Relaxed structures: Cmce CoGe2(110) on Cmcm ZrSi2(010)

2 cells of CoGe2(110) on 5 of ZrSi2(010), with [1-1-2] along [10-2]; the film is strained by +3.8% and −3.9% in the plane and +0.5% along its normal. The learned potential PET-MAD placed the film on the substrate, for up to three pairs of terminations. DFT then relaxed up to 6 Å on each side of the interface, with the rest of the substrate held and the rest of the film rigid, and the same atoms of each slab alone.

The interface (20 Co, 40 Ge, 40 Si and 20 Zr atoms), relaxed in r2SCAN+rVV10:
120
Lattice="-7.3272 3.682 0 -3.6636 -7.3641 0 0 0 40.32" pbc="T T F"
Si -6.416 -5.528 7.238
Si -2.752 -5.528 7.238
Si -8.241 -3.681 7.239
Si -4.578 -3.681 7.239
Si -6.416 -1.846 7.238
Si -2.752 -1.846 7.238
Si -8.241 0.001 7.239
Si -4.578 0.001 7.239
Si -0.914 0.001 7.239
Si -6.416 1.836 7.238
Zr -4.581 -5.526 9.412
Zr -8.245 -1.844 9.412
Zr -4.581 -1.844 9.412
Zr -0.917 -1.844 9.412
Zr -4.581 1.838 9.412
Si -10.076 -3.684 10.154
Si -6.413 -3.684 10.154
Si -2.749 -3.684 10.154
Si -6.413 -0.002 10.154
Si -2.749 -0.002 10.154
Si -8.243 -3.682 11.712
Si -4.58 -3.682 11.712
Si -8.243 0 11.712
Si -4.58 0 11.712
Si -0.916 0 11.712
Zr -6.411 -5.523 12.507
Zr -2.748 -5.523 12.507
Zr -6.411 -1.841 12.507
Zr -2.748 -1.841 12.507
Zr -6.411 1.841 12.507
Si -4.58 -5.523 14.646
Si -10.075 -3.682 14.644
Si -6.411 -3.682 14.644
Si -2.748 -3.682 14.644
Si -8.243 -1.841 14.646
Si -4.58 -1.841 14.646
Si -0.916 -1.841 14.646
Si -6.411 0 14.644
Si -2.748 0 14.644
Si -4.58 1.841 14.646
Zr -8.24 -3.68 16.785
Zr -4.578 -3.687 16.777
Zr -8.243 0.008 16.778
Zr -4.582 -0.002 16.773
Zr -0.923 -0.012 16.787
Si -6.442 -5.555 17.609
Si -2.748 -5.513 17.559
Si -6.365 -1.82 17.61
Si -2.784 -1.837 17.692
Si -6.422 1.831 17.66
Si -4.584 -5.533 19.026
Si -8.217 -1.803 19.013
Si -0.927 -1.827 19.193
Si -4.617 1.805 19.195
Si -4.598 -1.839 19.277
Zr -6.465 -3.73 19.757
Zr -10.066 -3.602 19.823
Zr -2.734 -3.752 19.918
Zr -6.44 -0.003 20.031
Zr -2.752 0.039 19.983
Co -4.511 -5.598 21.187
Co -7.999 -1.827 21.177
Ge -4.98 -3.415 21.917
Ge -7.18 2.109 21.858
Ge -8.224 -3.954 21.983
Ge -2.766 -1.943 22.023
Co -6.511 -5.339 22.428
Ge -9.923 -1.665 22.44
Ge -4.377 0.136 22.367
Co -8.351 0.238 22.43
Ge -6.705 -1.314 23.172
Ge -1.221 0.592 23.306
Co -9.962 -3.912 23.613
Co -4.46 -2.047 23.718
Ge -7.964 -5.16 24.323
Ge -2.458 -3.319 24.337
Ge -7.088 1.201 24.312
Ge -5.271 -4.306 24.361
Co -5.083 0.038 24.816
Co -3.229 -5.507 24.852
Ge -8.227 -2.553 24.953
Ge -2.741 -0.72 24.966
Ge -7.178 3.415 25.945
Ge -5.365 -2.101 25.976
Co -6.777 -4.121 26.191
Co -1.259 -2.271 26.169
Ge -9.441 -0.792 26.743
Ge -3.946 1.049 26.743
Ge -4.805 -5.409 26.763
Ge -6.637 0.114 26.763
Co -7.491 -2.077 27.34
Co -1.996 -0.236 27.34
Ge -8.881 -4.088 27.534
Ge -3.386 -2.247 27.534
Ge -5.98 -3.623 28.448
Ge -7.812 1.9 28.448
Co -3.656 -4.404 28.643
Co -5.488 1.119 28.643
Ge -4.45 -6.626 29.241
Ge -9.005 -1.973 29.238
Ge -6.281 -1.103 29.241
Ge -3.509 -0.132 29.238
Co -9.796 -4.149 29.849
Co -4.3 -2.308 29.849
Ge -7.482 -4.895 30.003
Ge -1.987 -3.054 30.003
Ge -4.579 -4.435 30.905
Ge -6.411 1.088 30.905
Co -7.827 -0.953 31.029
Co -2.331 0.888 31.029
Ge -8.622 -3.13 31.773
Ge -5.904 -2.212 31.798
Ge -3.127 -1.289 31.773
Ge -0.408 -0.371 31.798
Co -6.652 -4.399 32.186
Co -8.483 1.124 32.186
Ge -2.383 -4.481 32.588
Ge -4.215 1.043 32.588
Ge -4.679 -5.583 33.157
Ge -6.511 -0.06 33.157

The strained slab of Cmce CoGe2(110) alone (20 Co and 40 Ge atoms), relaxed in r2SCAN+rVV10:
60
Lattice="-7.3272 3.682 0 -3.6636 -7.3641 0 0 0 25.6" pbc="T T F"
Ge -7.265 2.823 7.005
Ge -8.433 -4.387 7.1
Ge -4.997 -3.782 7.1
Ge -3.022 -2.278 7.092
Co -3.837 -5.848 7.594
Ge -8.966 -1.638 7.805
Ge -4.049 -0.012 7.756
Co -8.226 0.677 7.751
Co -6.469 -5.419 7.886
Ge -6.376 -0.731 8.184
Co -7.029 -2.946 8.342
Ge -1.357 0.407 9.029
Co -9.888 -3.891 9.119
Co -4.511 -2.136 9.105
Ge -2.423 -3.329 9.589
Ge -5.258 -4.28 9.712
Ge -7.036 1.299 9.689
Ge -4.325 2.151 9.704
Co -3.279 -5.498 10.188
Co -5.083 -0.013 10.243
Ge -8.271 -2.594 10.393
Ge -2.868 -0.865 10.464
Ge -5.424 -2.103 11.369
Ge -7.21 3.421 11.383
Co -1.276 -2.308 11.549
Co -6.797 -4.15 11.572
Ge -9.476 -0.803 12.136
Ge -3.98 1.038 12.136
Ge -4.84 -5.419 12.156
Ge -6.672 0.104 12.156
Co -7.525 -2.087 12.734
Co -2.03 -0.246 12.734
Ge -8.916 -4.098 12.927
Ge -3.42 -2.257 12.927
Ge -6.014 -3.634 13.841
Ge -7.846 1.889 13.841
Co -3.69 -4.415 14.037
Co -5.522 1.108 14.037
Ge -4.484 -6.637 14.634
Ge -9.039 -1.984 14.631
Ge -6.316 -1.114 14.634
Ge -3.544 -0.143 14.631
Co -9.83 -4.16 15.242
Co -4.335 -2.319 15.242
Ge -7.517 -4.905 15.397
Ge -2.021 -3.064 15.397
Ge -4.613 -4.445 16.298
Ge -6.445 1.078 16.298
Co -7.861 -0.964 16.422
Co -2.366 0.877 16.422
Ge -8.657 -3.141 17.167
Ge -5.938 -2.223 17.191
Ge -3.161 -1.3 17.167
Ge -0.442 -0.381 17.191
Co -6.686 -4.41 17.579
Co -8.518 1.113 17.579
Ge -2.417 -4.491 17.981
Ge -4.249 1.032 17.981
Ge -4.714 -5.593 18.55
Ge -6.545 -0.07 18.55

The interface (20 Co, 40 Ge, 40 Si and 20 Zr atoms), relaxed in r2SCAN+rVV10:
120
Lattice="-7.3272 3.682 0 -3.6636 -7.3641 0 0 0 40.32" pbc="T T F"
Si -4.582 -5.525 7.091
Si -8.246 -1.843 7.091
Si -4.582 -1.843 7.091
Si -0.919 -1.843 7.091
Si -4.582 1.839 7.091
Zr -10.078 -3.683 7.68
Zr -6.414 -3.683 7.68
Zr -2.751 -3.683 7.68
Zr -6.414 -0.001 7.68
Zr -2.751 -0.001 7.68
Si -6.412 -5.522 9.794
Si -2.748 -5.522 9.794
Si -8.245 -3.681 9.797
Si -4.581 -3.681 9.797
Si -6.412 -1.84 9.794
Si -2.748 -1.84 9.794
Si -8.245 0.001 9.797
Si -4.581 0.001 9.797
Si -0.918 0.001 9.797
Si -6.412 1.842 9.794
Zr -4.58 -5.523 11.945
Zr -8.243 -1.841 11.945
Zr -4.58 -1.841 11.945
Zr -0.916 -1.841 11.945
Zr -4.58 1.841 11.945
Si -10.075 -3.682 12.739
Si -6.411 -3.682 12.739
Si -2.748 -3.682 12.739
Si -6.411 0 12.739
Si -2.748 0 12.739
Si -8.243 -3.682 14.281
Si -4.58 -3.682 14.281
Si -8.243 0 14.281
Si -4.58 0 14.281
Si -0.916 0 14.281
Zr -6.411 -5.523 15.075
Zr -2.748 -5.523 15.075
Zr -6.411 -1.841 15.075
Zr -2.748 -1.841 15.075
Zr -6.411 1.841 15.075
Si -4.577 -5.513 17.226
Si -10.072 -3.684 17.215
Si -6.416 -3.678 17.234
Si -2.749 -3.703 17.234
Si -8.247 -1.86 17.242
Si -4.582 -1.844 17.241
Si -6.419 -0.009 17.241
Si -2.75 -0.001 17.232
Si -8.24 1.831 17.233
Si -4.59 1.836 17.226
Zr -0.878 0.015 19.32
Zr -8.247 -3.743 19.356
Zr -4.617 -3.682 19.36
Zr -8.258 -0.039 19.379
Zr -4.61 0.049 19.383
Si -2.781 -1.854 19.818
Si -6.444 1.846 20.076
Si -2.785 -5.497 20.388
Si -6.287 -5.628 20.485
Si -6.35 -1.64 20.5
Co -8.174 -2.268 21.532
Co -2.663 -0.337 21.452
Ge -8.148 1.891 21.897
Ge -6.197 -3.648 21.993
Ge -3.563 -2.66 22.049
Ge -9.04 -4.444 22.092
Ge -4.879 -0.448 22.486
Co -9.017 -0.244 22.554
Co -3.535 1.606 22.613
Ge -3.065 -5.955 22.754
Ge -7.433 -1.732 23.644
Ge -1.953 0.09 23.629
Co -5.131 -2.582 23.901
Co -6.991 2.96 23.872
Ge -7.807 0.781 24.409
Ge -5.989 -4.753 24.481
Ge -3.14 -3.784 24.471
Ge -5.012 1.725 24.482
Co -5.809 -0.459 24.906
Co -3.998 -5.966 24.975
Ge -8.963 -3.05 25.214
Ge -3.468 -1.192 25.194
Ge -0.576 -0.759 26.143
Ge -6.072 -2.593 26.157
Co -1.965 -2.781 26.333
Co -7.473 -4.622 26.359
Ge -5.52 -5.897 26.934
Ge -2.829 -4.963 26.914
Ge -7.352 -0.374 26.934
Ge -4.661 0.56 26.914
Co -8.206 -2.566 27.512
Co -2.711 -0.725 27.512
Ge -4.101 -2.736 27.706
Ge -5.933 2.787 27.706
Ge -6.695 -4.112 28.619
Ge -1.2 -2.271 28.619
Co -4.371 -4.893 28.815
Co -6.202 0.63 28.815
Ge -9.72 -2.462 29.409
Ge -6.996 -1.592 29.413
Ge -4.224 -0.621 29.409
Ge -1.501 0.249 29.413
Co -5.015 -2.798 30.02
Co -6.847 2.725 30.02
Ge -2.702 -3.543 30.175
Ge -4.534 1.98 30.175
Ge -5.294 -4.924 31.076
Ge -7.126 0.599 31.076
Co -8.541 -1.442 31.201
Co -3.046 0.399 31.201
Ge -9.337 -3.619 31.945
Ge -3.842 -1.778 31.945
Ge -6.619 -2.701 31.97
Ge -1.123 -0.86 31.97
Co -7.367 -4.888 32.357
Co -1.871 -3.047 32.357
Ge -3.098 -4.97 32.76
Ge -4.93 0.553 32.76
Ge -5.394 -6.072 33.328
Ge -7.226 -0.549 33.328

The interface (20 Co, 40 Ge, 40 Si and 20 Zr atoms), relaxed in r2SCAN+rVV10:
120
Lattice="-7.3272 3.682 0 -3.6636 -7.3641 0 0 0 40.32" pbc="T T F"
Zr -8.247 -3.683 7.29
Zr -4.583 -3.683 7.29
Zr -8.247 -0.001 7.29
Zr -4.583 -0.001 7.29
Zr -0.92 -0.001 7.29
Si -6.413 -5.526 7.628
Si -2.75 -5.526 7.628
Si -6.413 -1.844 7.628
Si -2.75 -1.844 7.628
Si -6.413 1.838 7.628
Si -4.581 -5.524 9.315
Si -8.244 -1.842 9.315
Si -4.581 -1.842 9.315
Si -0.917 -1.842 9.315
Si -4.581 1.84 9.315
Zr -10.076 -3.684 10.222
Zr -6.413 -3.684 10.222
Zr -2.749 -3.684 10.222
Zr -6.413 -0.002 10.222
Zr -2.749 -0.002 10.222
Si -6.411 -5.523 12.334
Si -2.748 -5.523 12.334
Si -8.243 -3.682 12.336
Si -4.58 -3.682 12.336
Si -6.411 -1.841 12.334
Si -2.748 -1.841 12.334
Si -8.243 0 12.336
Si -4.58 0 12.336
Si -0.916 0 12.336
Si -6.411 1.841 12.334
Zr -4.58 -5.523 14.473
Zr -8.243 -1.841 14.473
Zr -4.58 -1.841 14.473
Zr -0.916 -1.841 14.473
Zr -4.58 1.841 14.473
Si -10.075 -3.682 15.267
Si -6.411 -3.682 15.267
Si -2.748 -3.682 15.267
Si -6.411 0 15.267
Si -2.748 0 15.267
Si -8.23 -3.703 16.821
Si -4.579 -3.675 16.817
Si -8.264 -0.006 16.8
Si -4.578 -0.015 16.8
Si -0.916 -0.013 16.805
Zr -6.434 1.819 17.518
Zr -6.375 -5.572 17.604
Zr -10.058 -1.858 17.586
Zr -6.437 -1.829 17.594
Zr -2.764 -1.824 17.654
Si -4.61 1.877 19.506
Si -2.761 -3.813 19.555
Si -10.103 -3.692 19.743
Si -6.353 -3.705 19.668
Si -6.317 0.052 19.695
Si -8.078 1.942 19.669
Si -4.542 -5.538 19.761
Si -8.211 -1.855 19.911
Si -4.783 -1.874 19.87
Si -2.716 0.139 19.977
Co -2.65 -1.983 20.785
Co -8.169 -3.858 21.057
Ge -7.818 0.469 21.749
Ge -6.06 -5.057 21.886
Ge -3.305 -4.211 21.893
Ge -5.108 1.279 21.881
Co -8.655 -1.663 22.257
Co -3.164 0.115 22.298
Ge -4.579 -1.836 22.384
Ge -9.979 -3.671 22.555
Ge -7.162 -3.141 23.348
Ge -1.661 -1.315 23.296
Co -4.852 -3.956 23.581
Co -6.734 1.543 23.581
Ge -5.604 -6.193 24.266
Ge -2.808 -5.189 24.287
Ge -7.465 -0.658 24.257
Ge -4.641 0.31 24.289
Co -10.922 -3.71 24.77
Co -5.471 -1.874 24.759
Ge -8.597 -4.462 24.988
Ge -3.119 -2.612 24.957
Ge -5.728 -4.001 25.923
Ge -7.567 1.527 25.925
Co -8.97 -0.497 26.135
Co -3.465 1.349 26.136
Ge -9.818 -2.69 26.707
Ge -7.014 -1.784 26.727
Ge -4.322 -0.849 26.707
Ge -1.518 0.057 26.727
Co -7.867 -3.975 27.304
Co -2.372 -2.134 27.304
Ge -3.762 -4.145 27.498
Ge -5.594 1.378 27.498
Ge -6.356 -5.521 28.412
Ge -8.188 0.002 28.412
Co -4.032 -6.302 28.607
Co -5.864 -0.779 28.607
Ge -9.381 -3.871 29.202
Ge -6.658 -3.001 29.205
Ge -3.886 -2.03 29.202
Ge -1.162 -1.16 29.205
Co -4.677 -4.207 29.813
Co -6.508 1.316 29.813
Ge -9.69 -1.27 29.967
Ge -4.195 0.571 29.967
Ge -4.955 -6.333 30.869
Ge -6.787 -0.81 30.869
Co -8.203 -2.851 30.993
Co -2.708 -1.01 30.993
Ge -3.503 -3.187 31.737
Ge -5.335 2.336 31.737
Ge -6.28 -4.11 31.762
Ge -8.112 1.413 31.762
Co -8.86 -0.775 32.15
Co -3.364 1.066 32.15
Ge -10.087 -2.697 32.552
Ge -4.591 -0.856 32.552
Ge -6.887 -1.958 33.121
Ge -1.392 -0.117 33.121
